Relaxed surfaces of Co3Ir2Ga4Al2 (P-3m1)

Miller indices refer to the conventional cell with roughly a = 4.1 Å, c = 10.1 Å. A slab's termination, or an adsorbate's site, needn't be the most stable one. Unless it was free, the lattice is the bulk crystal's, which may come from another functional.

A (0001) slab (4 Al, 6 Co, 8 Ga and 4 Ir atoms), relaxed in PBEsol:
22
Lattice="4.0973 0 0 -2.0486 3.5483 0 0 0 33.0023" pbc="T T F"
Al 0 2.366 7.279
Ir 2.049 1.183 8.178
Ga 0 0 8.935
Co 0 2.366 9.85
Ga 2.049 1.183 10.683
Co 0 0 11.463
Ga 0 2.366 12.219
Co 2.049 1.183 13.089
Ga 0 0 13.989
Ir 0 2.366 14.731
Al 2.049 1.183 15.751
Al 0 2.366 17.252
Ir 2.049 1.183 18.272
Ga 0 0 19.013
Co 0 2.366 19.913
Ga 2.049 1.183 20.783
Co 0 0 21.539
Ga 0 2.366 22.32
Co 2.049 1.183 23.153
Ga 0 0 24.067
Ir 0 2.366 24.824
Al 2.049 1.183 25.723

A (01-13) slab (10 Al, 15 Co, 20 Ga and 10 Ir atoms), relaxed in PBEsol:
55
Lattice="4.0973 0 0 -2.0486 14.6652 0 0 0 25.9794" pbc="T T F"
Ga 2.049 7.993 7.284
Al 2.049 5.055 7.408
Ir 0 6.508 7.361
Ga 2.049 10.84 7.758
Co 0 9.31 7.86
Co 0 12.088 8.332
Ga 2.049 13.525 8.27
Ga 0 1.593 8.444
Co 2.049 0.227 8.692
Ir 2.049 2.989 8.907
Al 0 4.566 9.014
Al 0 7.428 9.603
Ir 2.049 8.993 9.676
Ga 0 10.361 10.027
Co 2.049 11.836 10.222
Ga 0 13.3 10.376
Co 2.049 14.656 10.628
Ga 2.049 1.36 10.838
Co 0 2.826 10.949
Ga 2.049 4.253 11.047
Ir 0 5.644 11.368
Al 2.049 7.226 11.451
Al 2.049 10.006 12.032
Ir 0 11.569 12.178
Ga 2.049 12.945 12.452
Ga 0 1.218 12.749
Co 0 14.408 12.656
Co 2.049 2.576 12.99
Ga 0 3.933 13.231
Co 2.049 5.408 13.323
Ga 0 6.871 13.527
Ir 2.049 8.247 13.801
Al 0 9.811 13.947
Al 0 12.59 14.528
Ir 2.049 14.172 14.611
Ga 2.049 0.899 14.933
Co 0 2.325 15.03
Ga 2.049 3.791 15.142
Co 0 5.16 15.351
Ga 2.049 6.516 15.603
Co 0 7.981 15.757
Ga 2.049 9.456 15.953
Ir 0 10.824 16.304
Al 2.049 12.389 16.377
Al 0 0.585 16.965
Ir 2.049 2.162 17.072
Co 2.049 4.924 17.287
Ga 0 3.559 17.535
Co 2.049 7.729 17.648
Ga 0 6.291 17.709
Co 2.049 10.506 18.12
Ga 0 8.977 18.221
Al 2.049 0.097 18.571
Ir 2.049 13.309 18.618
Ga 0 11.823 18.695

A (01-14) slab (10 Al, 15 Co, 20 Ga and 10 Ir atoms), relaxed in PBEsol:
55
Lattice="4.0973 0 0 0 17.4127 0 0 0 22.6963" pbc="T T F"
Ga 0 10.496 6.943
Ga 0 1.103 7.075
Ir 2.049 9.032 7.116
Ga 0 13.286 7.082
Al 0 3.962 7.221
Al 0 7.59 7.289
Ga 0 15.901 7.297
Ir 2.049 2.511 7.42
Co 2.049 11.841 7.404
Co 2.049 17.245 7.538
Co 2.049 14.55 7.577
Ir 0 5.738 9.03
Al 2.049 7.308 8.966
Ga 2.049 4.249 9.168
Ir 0 11.755 9.236
Al 2.049 10.184 9.263
Co 0 2.748 9.399
Ga 2.049 1.287 9.529
Ga 2.049 13.106 9.504
Co 0 14.563 9.521
Ga 2.049 15.991 9.475
Co 0 17.349 9.536
Co 2.049 5.776 11.098
Ga 0 7.228 11.076
Ga 0 4.331 11.241
Ir 2.049 8.632 11.182
Al 0 10.207 11.18
Co 2.049 2.892 11.348
Ga 0 1.454 11.456
Al 0 12.99 11.516
Ir 2.049 14.565 11.514
Co 2.049 0.009 11.598
Ga 0 15.969 11.62
Ga 2.049 4.498 13.167
Co 0 5.849 13.161
Ga 2.049 7.206 13.222
Co 0 8.634 13.176
Ga 2.049 10.091 13.192
Co 0 3.036 13.297
Al 2.049 13.013 13.433
Ga 2.049 1.536 13.529
Ir 0 11.442 13.46
Ir 0 0.047 13.666
Al 2.049 15.89 13.73
Co 2.049 8.647 15.12
Co 2.049 5.952 15.158
Ir 2.049 3.274 15.277
Co 2.049 11.356 15.292
Ga 0 7.297 15.399
Al 0 15.608 15.407
Al 0 1.823 15.475
Ga 0 4.681 15.622
Ga 0 9.911 15.614
Ir 2.049 14.165 15.58
Ga 0 12.702 15.754

A (01-12) slab (16 Al, 24 Co, 32 Ga and 16 Ir atoms), relaxed in PBEsol:
88
Lattice="8.1945 0 0 0 12.3335 0 0 0 25.9283" pbc="T T F"
Co 0 0.391 7.521
Ga 2.108 1.445 7.709
Ga 6.087 1.445 7.709
Al 0 7.632 7.999
Al 4.097 7.621 7.981
Ir 2.058 9.049 8.241
Ir 6.137 9.049 8.241
Co 0 2.735 8.349
Ga 2.037 4.103 8.337
Ga 6.158 4.103 8.337
Ga 0 10.495 8.326
Co 4.097 2.774 8.38
Ga 4.097 10.524 8.368
Ir 0 5.36 9.09
Ir 4.097 5.358 9.074
Co 2.028 11.708 9.095
Co 6.167 11.708 9.095
Ga 4.097 0.74 9.497
Al 2.05 6.864 9.513
Al 6.145 6.864 9.513
Ga 0 0.809 9.738
Co 2.08 2.057 10.155
Co 6.114 2.057 10.155
Ga 0 3.36 10.643
Al 2.049 9.49 10.631
Al 6.146 9.49 10.631
Ga 4.097 3.367 10.662
Ir 4.097 10.996 10.931
Co 2.051 4.761 11.025
Co 6.144 4.761 11.025
Ir 0 10.958 10.98
Ga 4.097 6.148 11.415
Ga 0 6.153 11.433
Ga 2.053 12.287 11.512
Ga 6.141 12.287 11.512
Co 4.097 1.377 12.038
Co 0 1.386 12.08
Ir 2.052 7.423 12.059
Ir 6.142 7.423 12.059
Al 4.097 8.966 12.437
Ga 2.054 2.816 12.456
Ga 6.141 2.816 12.456
Al 0 8.944 12.466
Co 0 4.081 12.955
Co 4.097 4.086 12.973
Ga 2.044 5.351 13.473
Ga 6.151 5.351 13.473
Al 0 11.535 13.492
Al 4.097 11.556 13.463
Co 4.097 6.781 13.849
Ir 2.045 0.743 13.869
Ir 6.149 0.743 13.869
Co 0 6.789 13.89
Ga 2.044 8.214 14.417
Ga 6.15 8.214 14.417
Ga 0 2.019 14.513
Ga 4.097 2.013 14.495
Co 2.047 3.406 14.903
Co 6.148 3.406 14.903
Ir 4.097 9.542 14.949
Ir 0 9.504 14.997
Ga 0 4.8 15.266
Ga 4.097 4.807 15.286
Al 2.048 11.01 15.298
Al 6.146 11.01 15.298
Co 2.017 6.11 15.773
Co 6.177 6.11 15.773
Ga 4.097 7.358 16.19
Al 2.047 1.302 16.415
Al 6.147 1.302 16.415
Ga 0 7.427 16.431
Ir 4.097 2.807 16.839
Co 2.07 8.792 16.833
Co 6.125 8.792 16.833
Ir 0 2.809 16.854
Co 0 5.393 17.548
Ga 2.06 4.064 17.591
Ga 6.134 4.064 17.591
Co 4.097 5.432 17.58
Ga 0 9.976 17.56
Ga 4.097 10.006 17.602
Ir 2.039 11.452 17.687
Ir 6.155 11.452 17.687
Al 0 0.546 17.947
Al 4.097 0.535 17.929
Ga 1.99 6.722 18.219
Ga 6.205 6.722 18.219
Co 4.097 7.775 18.407

A (11-20) slab (10 Al, 15 Co, 20 Ga and 10 Ir atoms), relaxed in PBEsol:
55
Lattice="7.0966 0 0 0 10.0873 0 0 0 22.5145" pbc="T T F"
Ga 7.089 2.444 7.021
Ga 0.007 7.643 7.021
Ga 2.363 0.696 7.06
Ga 4.734 9.391 7.06
Ir 2.386 3.237 7.195
Al 4.687 4.304 7.165
Al 2.41 5.783 7.165
Ir 4.711 6.85 7.195
Co 0 0 7.328
Co 4.75 1.683 7.328
Co 2.346 8.404 7.328
Ga 3.528 2.505 9.221
Ir 5.92 3.307 9.168
Al 1.186 4.262 9.158
Al 5.911 5.825 9.158
Ir 1.177 6.78 9.168
Ga 3.569 7.582 9.221
Co 3.548 0 9.257
Ga 5.907 0.746 9.252
Co 1.163 1.667 9.256
Co 5.933 8.42 9.256
Ga 1.189 9.341 9.252
Co 0 0 11.257
Ga 2.361 0.752 11.257
Co 4.745 1.682 11.257
Ga 7.081 2.58 11.257
Ir 2.37 3.289 11.257
Al 4.748 4.297 11.257
Al 2.349 5.79 11.257
Ir 4.727 6.798 11.257
Ga 0.016 7.507 11.257
Co 2.351 8.406 11.257
Ga 4.736 9.335 11.257
Co 3.548 0 13.258
Ga 5.907 0.746 13.262
Co 1.163 1.667 13.259
Ga 3.528 2.505 13.293
Ir 5.92 3.307 13.346
Ir 1.177 6.78 13.346
Ga 3.569 7.582 13.293
Co 5.933 8.42 13.259
Ga 1.189 9.341 13.262
Al 1.186 4.262 13.357
Al 5.911 5.825 13.357
Co 0 0 15.187
Co 4.75 1.683 15.186
Co 2.346 8.404 15.186
Ir 2.386 3.237 15.319
Al 4.687 4.304 15.35
Al 2.41 5.783 15.35
Ir 4.711 6.85 15.319
Ga 2.363 0.696 15.454
Ga 7.089 2.444 15.494
Ga 0.007 7.643 15.494
Ga 4.734 9.391 15.454

A (01-11) slab (16 Al, 24 Co, 32 Ga and 16 Ir atoms), relaxed in PBEsol:
88
Lattice="8.1945 0 0 -2.0486 10.6931 0 0 0 27.7359" pbc="T T F"
Co 2.032 1.211 7.577
Co 2.088 8.411 7.621
Ga -0.063 2.306 7.898
Ga 4.143 2.304 7.913
Ga -0.031 9.61 7.917
Al 2.041 5.835 8.03
Ga 4.12 9.699 7.985
Al 6.15 5.879 8.28
Ir 2.044 3.466 8.803
Ir 0.05 7.196 8.778
Ir 4.055 7.195 8.775
Co 0.009 0.009 8.933
Ir 6.143 3.455 8.903
Co 2.038 10.689 8.899
Al 0.044 4.78 9.581
Al 4.049 4.783 9.576
Ga 6.148 8.331 9.56
Ga 6.137 1.077 9.701
Ga 2.048 8.356 9.848
Ga 2.064 1.088 9.857
Co -0.016 2.346 10.55
Co 4.116 2.331 10.553
Co -0.043 9.487 10.591
Co 4.137 9.522 10.563
Ga 4.108 0.062 11.344
Ga 2.049 3.545 11.285
Al 0.002 7.028 11.339
Al 4.098 7.035 11.335
Ga -0.006 0.092 11.364
Ga 6.145 3.522 11.356
Ir 6.145 8.384 12.118
Co 6.144 1.156 12.233
Ir 0.009 4.658 12.171
Ir 4.087 4.657 12.168
Co 2.054 1.156 12.255
Ir 2.053 8.386 12.253
Al 6.144 6.018 12.936
Ga -0.003 2.276 13.043
Al 2.05 6.012 13.023
Ga 4.1 2.277 13.053
Ga -0.02 9.451 13.088
Ga 4.121 9.457 13.085
Co 2.047 3.518 13.834
Co 0.002 0.015 13.902
Co 4.098 0.005 13.88
Co 6.145 3.528 13.856
Ga 0.02 4.774 14.648
Ga 2.051 1.256 14.693
Ga 6.143 1.256 14.682
Ga 4.074 4.769 14.651
Al 6.144 8.214 14.713
Al 2.051 8.207 14.8
Co -0.005 2.376 15.481
Co 4.099 2.377 15.503
Ir 6.142 5.839 15.483
Ir 2.05 5.841 15.617
Ir -0.009 9.567 15.565
Ir 4.107 9.568 15.568
Ga 4.098 0.01 16.38
Ga 2.055 3.44 16.372
Ga 6.136 3.47 16.392
Al -0.002 7.197 16.397
Al 4.097 7.191 16.401
Ga 6.145 10.681 16.451
Co 0.043 4.738 17.145
Co 2.065 1.186 17.186
Co 6.127 1.201 17.183
Co 4.058 4.703 17.173
Ga -0.016 2.444 17.879
Ga 6.146 5.87 17.888
Ga 4.106 2.455 18.035
Ga 2.047 5.895 18.176
Al -0.044 9.445 18.155
Al 4.145 9.443 18.16
Ir 4.101 0.078 18.833
Co 2.039 3.523 18.802
Co 6.157 3.536 18.837
Ir 0.004 0.067 18.933
Ir -0.05 7.03 18.957
Ir 4.14 7.031 18.961
Al 2.045 8.347 19.456
Al 6.154 8.391 19.706
Ga 2.111 1.227 19.838
Ga 6.101 1.229 19.823
Ga 4.075 4.526 19.751
Ga 0.031 4.615 19.819
Co 6.107 5.814 20.115
Co 0.017 2.321 20.159
